Relaxed structures from a DFT study of the reaction H* + H* → H2(g) (recombinative desorption) at neighbouring atoms of two dimers in one row (Ge-H and Ge-H) on H-covered Si(001)-2×1, with its top layer of Ge

They can include metastable forms and reference structures, such as a clean host or a free molecule. Learned potentials proposed many of the starting structures, and made any amorphous part.

A slab (Ge16H48Si96), relaxed in r2SCAN+rVV10 with the first 64 atoms held:
160
Lattice="15.3748 0 0 0 15.3748 0 0 0 22.5" pbc="T T F"
H 1.922 0.789 6
H 5.766 0.789 6
H 9.609 0.789 6
H 13.453 0.789 6
H 1.922 3.055 6
H 5.766 3.055 6
H 9.609 3.055 6
H 13.453 3.055 6
H 1.922 4.633 6
H 5.766 4.633 6
H 9.609 4.633 6
H 13.453 4.633 6
H 1.922 6.899 6
H 5.766 6.899 6
H 9.609 6.899 6
H 13.453 6.899 6
H 1.922 8.476 6
H 5.766 8.476 6
H 9.609 8.476 6
H 13.453 8.476 6
H 1.922 10.742 6
H 5.766 10.742 6
H 9.609 10.742 6
H 13.453 10.742 6
H 1.922 12.32 6
H 5.766 12.32 6
H 9.609 12.32 6
H 13.453 12.32 6
H 1.922 14.586 6
H 5.766 14.586 6
H 9.609 14.586 6
H 13.453 14.586 6
Si 1.922 1.922 6.968
Si 5.766 1.922 6.968
Si 9.609 1.922 6.968
Si 13.453 1.922 6.968
Si 1.922 5.766 6.968
Si 5.766 5.766 6.968
Si 9.609 5.766 6.968
Si 13.453 5.766 6.968
Si 1.922 9.609 6.968
Si 5.766 9.609 6.968
Si 9.609 9.609 6.968
Si 13.453 9.609 6.968
Si 1.922 13.453 6.968
Si 5.766 13.453 6.968
Si 9.609 13.453 6.968
Si 13.453 13.453 6.968
Si 0 1.922 8.327
Si 3.844 1.922 8.327
Si 7.687 1.922 8.327
Si 11.531 1.922 8.327
Si 0 5.766 8.327
Si 3.844 5.766 8.327
Si 7.687 5.766 8.327
Si 11.531 5.766 8.327
Si 0 9.609 8.327
Si 3.844 9.609 8.327
Si 7.687 9.609 8.327
Si 11.531 9.609 8.327
Si 0 13.453 8.327
Si 3.844 13.453 8.327
Si 7.687 13.453 8.327
Si 11.531 13.453 8.327
Si 3.873 0 9.684
Si 7.658 0 9.684
Si 11.56 0 9.684
Si 15.346 0 9.684
Si 3.873 3.844 9.684
Si 7.658 3.844 9.684
Si 11.56 3.844 9.684
Si 15.345 3.844 9.684
Si 3.873 7.687 9.684
Si 7.658 7.687 9.684
Si 11.56 7.687 9.684
Si 15.346 7.687 9.684
Si 3.873 11.531 9.684
Si 7.658 11.531 9.684
Si 11.56 11.531 9.684
Si 15.345 11.531 9.684
Si 1.922 0 10.966
Si 9.609 0 10.966
Si 1.922 3.844 10.966
Si 9.609 3.844 10.966
Si 1.922 7.687 10.966
Si 9.609 7.687 10.966
Si 1.922 11.531 10.966
Si 9.609 11.531 10.966
Si 5.766 0 11.118
Si 13.453 0 11.117
Si 5.766 3.844 11.117
Si 13.453 3.844 11.118
Si 5.766 7.687 11.118
Si 13.453 7.687 11.117
Si 5.766 11.531 11.117
Si 13.453 11.531 11.117
Si 1.922 1.922 12.285
Si 9.609 1.922 12.285
Si 1.922 5.765 12.285
Si 9.609 5.766 12.285
Si 1.922 9.609 12.285
Si 9.609 9.609 12.285
Si 1.922 13.453 12.285
Si 9.609 13.453 12.285
Si 5.766 1.922 12.517
Si 13.453 1.922 12.517
Si 5.766 5.765 12.517
Si 13.453 5.766 12.517
Si 5.765 9.609 12.517
Si 13.453 9.609 12.517
Si 5.765 13.453 12.517
Si 13.453 13.453 12.517
Si 0.098 1.922 13.76
Si 3.746 1.922 13.76
Si 7.785 1.922 13.761
Si 11.433 1.922 13.761
Si 0.098 5.765 13.76
Si 3.745 5.765 13.76
Si 7.786 5.766 13.76
Si 11.433 5.766 13.76
Si 0.098 9.609 13.76
Si 3.745 9.609 13.76
Si 7.785 9.609 13.761
Si 11.433 9.609 13.761
Si 0.098 13.453 13.761
Si 3.746 13.453 13.761
Si 7.785 13.453 13.76
Si 11.433 13.453 13.761
Ge 0.677 0 15.036
Ge 3.167 0 15.036
Ge 8.364 0 15.036
Ge 10.854 0 15.036
Ge 0.676 3.844 15.036
Ge 3.167 3.844 15.036
Ge 8.364 3.844 15.036
Ge 10.855 3.844 15.036
Ge 0.677 7.687 15.036
Ge 3.167 7.687 15.036
Ge 8.364 7.687 15.036
Ge 10.854 7.687 15.036
Ge 0.677 11.531 15.036
Ge 3.167 11.531 15.036
Ge 8.364 11.531 15.036
Ge 10.854 11.531 15.036
H 0.111 0 16.463
H 3.733 0.001 16.463
H 7.798 -0.001 16.463
H 11.42 0 16.464
H 0.11 3.843 16.463
H 3.733 3.844 16.463
H 7.799 3.844 16.464
H 11.421 3.844 16.463
H 0.111 7.687 16.463
H 3.733 7.688 16.463
H 7.798 7.687 16.463
H 11.42 7.688 16.464
H 0.111 11.53 16.463
H 3.733 11.531 16.463
H 7.798 11.53 16.463
H 11.42 11.531 16.463

A slab (Ge16H46Si96), relaxed in r2SCAN+rVV10 with the first 64 atoms held:
158
Lattice="15.3748 0 0 0 15.3748 0 0 0 22.5" pbc="T T F"
H 1.922 0.789 6
H 5.766 0.789 6
H 9.609 0.789 6
H 13.453 0.789 6
H 1.922 3.055 6
H 5.766 3.055 6
H 9.609 3.055 6
H 13.453 3.055 6
H 1.922 4.633 6
H 5.766 4.633 6
H 9.609 4.633 6
H 13.453 4.633 6
H 1.922 6.899 6
H 5.766 6.899 6
H 9.609 6.899 6
H 13.453 6.899 6
H 1.922 8.476 6
H 5.766 8.476 6
H 9.609 8.476 6
H 13.453 8.476 6
H 1.922 10.742 6
H 5.766 10.742 6
H 9.609 10.742 6
H 13.453 10.742 6
H 1.922 12.32 6
H 5.766 12.32 6
H 9.609 12.32 6
H 13.453 12.32 6
H 1.922 14.586 6
H 5.766 14.586 6
H 9.609 14.586 6
H 13.453 14.586 6
Si 1.922 1.922 6.968
Si 5.766 1.922 6.968
Si 9.609 1.922 6.968
Si 13.453 1.922 6.968
Si 1.922 5.766 6.968
Si 5.766 5.766 6.968
Si 9.609 5.766 6.968
Si 13.453 5.766 6.968
Si 1.922 9.609 6.968
Si 5.766 9.609 6.968
Si 9.609 9.609 6.968
Si 13.453 9.609 6.968
Si 1.922 13.453 6.968
Si 5.766 13.453 6.968
Si 9.609 13.453 6.968
Si 13.453 13.453 6.968
Si 0 1.922 8.327
Si 3.844 1.922 8.327
Si 7.687 1.922 8.327
Si 11.531 1.922 8.327
Si 0 5.766 8.327
Si 3.844 5.766 8.327
Si 7.687 5.766 8.327
Si 11.531 5.766 8.327
Si 0 9.609 8.327
Si 3.844 9.609 8.327
Si 7.687 9.609 8.327
Si 11.531 9.609 8.327
Si 0 13.453 8.327
Si 3.844 13.453 8.327
Si 7.687 13.453 8.327
Si 11.531 13.453 8.327
Si 3.872 0 9.683
Si 7.659 0 9.683
Si 11.563 0 9.682
Si 15.347 0.001 9.682
Si 3.872 3.843 9.682
Si 7.659 3.844 9.683
Si 11.562 3.844 9.682
Si 15.347 3.843 9.682
Si 3.872 7.687 9.683
Si 7.659 7.689 9.687
Si 11.557 7.689 9.688
Si 15.345 7.687 9.683
Si 3.872 11.531 9.683
Si 7.659 11.53 9.687
Si 11.557 11.529 9.688
Si 15.345 11.532 9.683
Si 1.922 0 10.966
Si 9.611 0.001 10.963
Si 1.922 3.843 10.966
Si 9.611 3.843 10.964
Si 1.921 7.687 10.966
Si 9.606 7.694 10.979
Si 1.921 11.532 10.966
Si 9.605 11.526 10.979
Si 5.765 0.002 11.114
Si 13.456 0.002 11.114
Si 5.764 3.842 11.114
Si 13.456 3.842 11.114
Si 5.764 7.687 11.116
Si 13.454 7.686 11.116
Si 5.764 11.532 11.116
Si 13.454 11.532 11.116
Si 1.923 1.922 12.285
Si 9.611 1.922 12.282
Si 1.922 5.765 12.285
Si 9.615 5.767 12.285
Si 1.921 9.609 12.283
Si 9.616 9.61 12.321
Si 1.923 13.453 12.285
Si 9.615 13.452 12.285
Si 5.766 1.922 12.515
Si 13.454 1.922 12.515
Si 5.761 5.764 12.511
Si 13.458 5.762 12.513
Si 5.755 9.609 12.513
Si 13.461 9.609 12.514
Si 5.762 13.455 12.511
Si 13.458 13.456 12.513
Si 0.099 1.922 13.76
Si 3.747 1.922 13.76
Si 7.787 1.921 13.756
Si 11.434 1.922 13.758
Si 0.1 5.765 13.76
Si 3.745 5.765 13.76
Si 7.778 5.759 13.75
Si 11.441 5.76 13.756
Si 0.101 9.609 13.761
Si 3.741 9.61 13.76
Si 7.753 9.61 13.782
Si 11.457 9.61 13.774
Si 0.099 13.454 13.76
Si 3.746 13.454 13.76
Si 7.779 13.459 13.751
Si 11.441 13.458 13.756
Ge 0.678 0 15.036
Ge 3.168 0.001 15.036
Ge 8.364 0.001 15.031
Ge 10.854 0.001 15.034
Ge 0.677 3.843 15.036
Ge 3.168 3.843 15.036
Ge 8.364 3.842 15.031
Ge 10.854 3.843 15.034
Ge 0.678 7.686 15.035
Ge 3.168 7.686 15.036
Ge 8.371 7.678 15.022
Ge 10.877 7.682 15.034
Ge 0.677 11.532 15.035
Ge 3.168 11.532 15.036
Ge 8.372 11.54 15.024
Ge 10.877 11.537 15.035
H 0.111 0 16.463
H 3.734 0.001 16.463
H 7.797 -0.001 16.458
H 11.419 0.001 16.462
H 0.111 3.843 16.463
H 3.734 3.844 16.463
H 7.797 3.844 16.457
H 11.419 3.843 16.461
H 0.111 7.686 16.462
H 3.735 7.688 16.462
H 11.435 7.669 16.464
H 0.111 11.531 16.462
H 3.734 11.531 16.463
H 11.436 11.55 16.464

A slab (Ge16H46Si96), relaxed in r2SCAN+rVV10 with the first 64 atoms held:
158
Lattice="15.3748 0 0 0 15.3748 0 0 0 22.5" pbc="T T F"
H 1.922 0.789 6
H 5.766 0.789 6
H 9.609 0.789 6
H 13.453 0.789 6
H 1.922 3.055 6
H 5.766 3.055 6
H 9.609 3.055 6
H 13.453 3.055 6
H 1.922 4.633 6
H 5.766 4.633 6
H 9.609 4.633 6
H 13.453 4.633 6
H 1.922 6.899 6
H 5.766 6.899 6
H 9.609 6.899 6
H 13.453 6.899 6
H 1.922 8.476 6
H 5.766 8.476 6
H 9.609 8.476 6
H 13.453 8.476 6
H 1.922 10.742 6
H 5.766 10.742 6
H 9.609 10.742 6
H 13.453 10.742 6
H 1.922 12.32 6
H 5.766 12.32 6
H 9.609 12.32 6
H 13.453 12.32 6
H 1.922 14.586 6
H 5.766 14.586 6
H 9.609 14.586 6
H 13.453 14.586 6
Si 1.922 1.922 6.968
Si 5.766 1.922 6.968
Si 9.609 1.922 6.968
Si 13.453 1.922 6.968
Si 1.922 5.766 6.968
Si 5.766 5.766 6.968
Si 9.609 5.766 6.968
Si 13.453 5.766 6.968
Si 1.922 9.609 6.968
Si 5.766 9.609 6.968
Si 9.609 9.609 6.968
Si 13.453 9.609 6.968
Si 1.922 13.453 6.968
Si 5.766 13.453 6.968
Si 9.609 13.453 6.968
Si 13.453 13.453 6.968
Si 0 1.922 8.327
Si 3.844 1.922 8.327
Si 7.687 1.922 8.327
Si 11.531 1.922 8.327
Si 0 5.766 8.327
Si 3.844 5.766 8.327
Si 7.687 5.766 8.327
Si 11.531 5.766 8.327
Si 0 9.609 8.327
Si 3.844 9.609 8.327
Si 7.687 9.609 8.327
Si 11.531 9.609 8.327
Si 0 13.453 8.327
Si 3.844 13.453 8.327
Si 7.687 13.453 8.327
Si 11.531 13.453 8.327
Si 3.878 0 9.687
Si 7.659 0 9.686
Si 11.56 0 9.685
Si 15.346 0 9.684
Si 3.867 3.842 9.677
Si 7.656 3.844 9.68
Si 11.567 3.844 9.68
Si 15.349 3.843 9.68
Si 3.875 7.69 9.683
Si 7.662 7.689 9.685
Si 11.568 7.69 9.683
Si 15.349 7.688 9.682
Si 3.867 11.533 9.68
Si 7.651 11.528 9.689
Si 11.548 11.522 9.699
Si 15.342 11.532 9.682
Si 1.924 -0.001 10.965
Si 1.922 3.842 10.966
Si 9.61 3.823 10.955
Si 1.925 7.691 10.966
Si 9.617 7.697 10.967
Si 1.918 11.536 10.964
Si 9.588 11.524 10.994
Si 9.609 15.36 10.967
Si 5.758 3.834 11.103
Si 13.46 3.838 11.112
Si 5.77 7.702 11.116
Si 13.459 7.695 11.117
Si 5.753 11.55 11.114
Si 13.454 11.539 11.117
Si 5.771 15.369 11.125
Si 13.454 15.371 11.117
Si 1.924 1.921 12.284
Si 9.611 1.911 12.284
Si 1.926 5.766 12.281
Si 9.641 5.761 12.257
Si 1.923 9.615 12.282
Si 9.624 9.584 12.345
Si 9.596 13.448 12.303
Si 1.925 13.455 12.288
Si 5.767 1.924 12.515
Si 13.456 1.919 12.515
Si 5.74 5.763 12.482
Si 13.476 5.763 12.501
Si 5.758 9.63 12.511
Si 13.466 9.62 12.515
Si 5.794 13.455 12.536
Si 13.444 13.455 12.524
Si 7.763 5.73 13.699
Si 11.463 5.751 13.741
Si 0.101 1.92 13.76
Si 3.748 1.92 13.759
Si 7.787 1.921 13.76
Si 11.436 1.908 13.757
Si 0.108 5.766 13.761
Si 3.744 5.765 13.761
Si 0.106 9.617 13.762
Si 3.744 9.623 13.758
Si 11.472 9.676 13.789
Si 7.727 9.844 13.82
Si 7.804 13.374 13.801
Si 11.424 13.434 13.765
Si 0.096 13.455 13.758
Si 3.756 13.455 13.755
Ge 8.479 7.779 14.612
Ge 0.68 -0.001 15.036
Ge 0.68 3.842 15.035
Ge 3.17 3.841 15.035
Ge 8.391 3.85 15.03
Ge 10.877 3.841 15.027
Ge 0.685 7.692 15.032
Ge 3.176 7.695 15.029
Ge 10.94 7.702 14.988
Ge 0.68 11.539 15.039
Ge 3.17 11.541 15.039
Ge 3.171 15.372 15.034
Ge 8.349 15.355 15.019
Ge 10.842 15.364 15.031
Ge 10.779 11.555 15.081
Ge 8.235 11.597 15.413
H 7.805 3.901 16.447
H 11.515 11.553 16.435
H 0.114 0.003 16.463
H 3.736 0.003 16.461
H 7.804 0.015 16.457
H 11.414 0.004 16.456
H 0.114 3.847 16.462
H 3.737 3.847 16.462
H 11.432 3.859 16.458
H 0.124 7.687 16.461
H 3.741 7.69 16.457
H 11.275 7.653 16.482
H 0.11 11.533 16.464
H 3.74 11.533 16.464

A slab (Ge16H46Si96), relaxed in r2SCAN+rVV10 with the first 64 atoms held:
158
Lattice="15.3748 0 0 0 15.3748 0 0 0 22.5" pbc="T T F"
H 1.922 0.789 6
H 5.766 0.789 6
H 9.609 0.789 6
H 13.453 0.789 6
H 1.922 3.055 6
H 5.766 3.055 6
H 9.609 3.055 6
H 13.453 3.055 6
H 1.922 4.633 6
H 5.766 4.633 6
H 9.609 4.633 6
H 13.453 4.633 6
H 1.922 6.899 6
H 5.766 6.899 6
H 9.609 6.899 6
H 13.453 6.899 6
H 1.922 8.476 6
H 5.766 8.476 6
H 9.609 8.476 6
H 13.453 8.476 6
H 1.922 10.742 6
H 5.766 10.742 6
H 9.609 10.742 6
H 13.453 10.742 6
H 1.922 12.32 6
H 5.766 12.32 6
H 9.609 12.32 6
H 13.453 12.32 6
H 1.922 14.586 6
H 5.766 14.586 6
H 9.609 14.586 6
H 13.453 14.586 6
Si 1.922 1.922 6.968
Si 5.766 1.922 6.968
Si 9.609 1.922 6.968
Si 13.453 1.922 6.968
Si 1.922 5.766 6.968
Si 5.766 5.766 6.968
Si 9.609 5.766 6.968
Si 13.453 5.766 6.968
Si 1.922 9.609 6.968
Si 5.766 9.609 6.968
Si 9.609 9.609 6.968
Si 13.453 9.609 6.968
Si 1.922 13.453 6.968
Si 5.766 13.453 6.968
Si 9.609 13.453 6.968
Si 13.453 13.453 6.968
Si 0 1.922 8.327
Si 3.844 1.922 8.327
Si 7.687 1.922 8.327
Si 11.531 1.922 8.327
Si 0 5.766 8.327
Si 3.844 5.766 8.327
Si 7.687 5.766 8.327
Si 11.531 5.766 8.327
Si 0 9.609 8.327
Si 3.844 9.609 8.327
Si 7.687 9.609 8.327
Si 11.531 9.609 8.327
Si 0 13.453 8.327
Si 3.844 13.453 8.327
Si 7.687 13.453 8.327
Si 11.531 13.453 8.327
Si 3.867 0.002 9.677
Si 7.656 0 9.68
Si 11.567 -0.001 9.68
Si 15.349 0.001 9.68
Si 3.878 3.844 9.687
Si 7.659 3.843 9.686
Si 11.56 3.843 9.685
Si 15.346 3.844 9.684
Si 3.867 7.685 9.68
Si 7.651 7.691 9.689
Si 11.548 7.696 9.699
Si 15.342 7.686 9.682
Si 3.875 11.528 9.683
Si 7.662 11.529 9.685
Si 11.568 11.528 9.683
Si 15.349 11.53 9.682
Si 1.922 0.001 10.966
Si 9.611 0.021 10.955
Si 1.924 3.845 10.965
Si 9.609 3.859 10.967
Si 1.918 7.682 10.964
Si 9.588 7.695 10.995
Si 1.925 11.527 10.966
Si 9.617 11.522 10.967
Si 5.758 0.01 11.103
Si 13.46 0.006 11.112
Si 5.77 3.849 11.124
Si 13.454 3.847 11.117
Si 5.753 7.669 11.114
Si 13.454 7.679 11.117
Si 5.77 11.516 11.116
Si 13.459 11.523 11.117
Si 1.924 1.923 12.284
Si 9.611 1.933 12.284
Si 1.924 5.763 12.288
Si 9.596 5.77 12.303
Si 1.923 9.604 12.282
Si 9.623 9.635 12.345
Si 1.926 13.452 12.281
Si 9.642 13.458 12.257
Si 5.767 1.919 12.515
Si 13.456 1.924 12.515
Si 5.794 5.763 12.536
Si 13.444 5.763 12.524
Si 5.759 9.589 12.511
Si 13.466 9.598 12.515
Si 5.74 13.455 12.482
Si 13.477 13.455 12.501
Si 7.763 13.488 13.698
Si 11.464 13.468 13.741
Si 0.101 1.924 13.76
Si 3.748 1.923 13.759
Si 7.787 1.922 13.76
Si 11.436 1.936 13.757
Si 0.096 5.764 13.758
Si 3.756 5.764 13.755
Si 7.803 5.843 13.8
Si 11.423 5.784 13.766
Si 7.728 9.374 13.821
Si 11.472 9.542 13.789
Si 0.106 9.601 13.762
Si 3.744 9.596 13.758
Si 0.109 13.452 13.761
Si 3.745 13.453 13.761
Ge 8.479 11.439 14.613
Ge 0.68 0.001 15.035
Ge 3.17 0.003 15.035
Ge 10.877 0.003 15.027
Ge 0.68 3.845 15.036
Ge 3.171 3.846 15.034
Ge 8.348 3.863 15.02
Ge 10.842 3.854 15.031
Ge 0.68 7.68 15.04
Ge 3.17 7.677 15.04
Ge 0.685 11.526 15.032
Ge 3.176 11.524 15.029
Ge 10.941 11.517 14.988
Ge 8.391 15.367 15.03
Ge 10.779 7.664 15.081
Ge 8.235 7.62 15.412
H 11.514 7.666 16.435
H 7.805 15.315 16.447
H 0.114 3.84 16.463
H 3.736 3.841 16.461
H 7.804 3.828 16.457
H 11.414 3.84 16.456
H 0.11 7.685 16.465
H 3.74 7.686 16.464
H 0.124 11.531 16.461
H 3.741 11.529 16.457
H 11.277 11.566 16.483
H 0.114 15.37 16.462
H 3.737 15.372 16.462
H 11.432 15.36 16.458
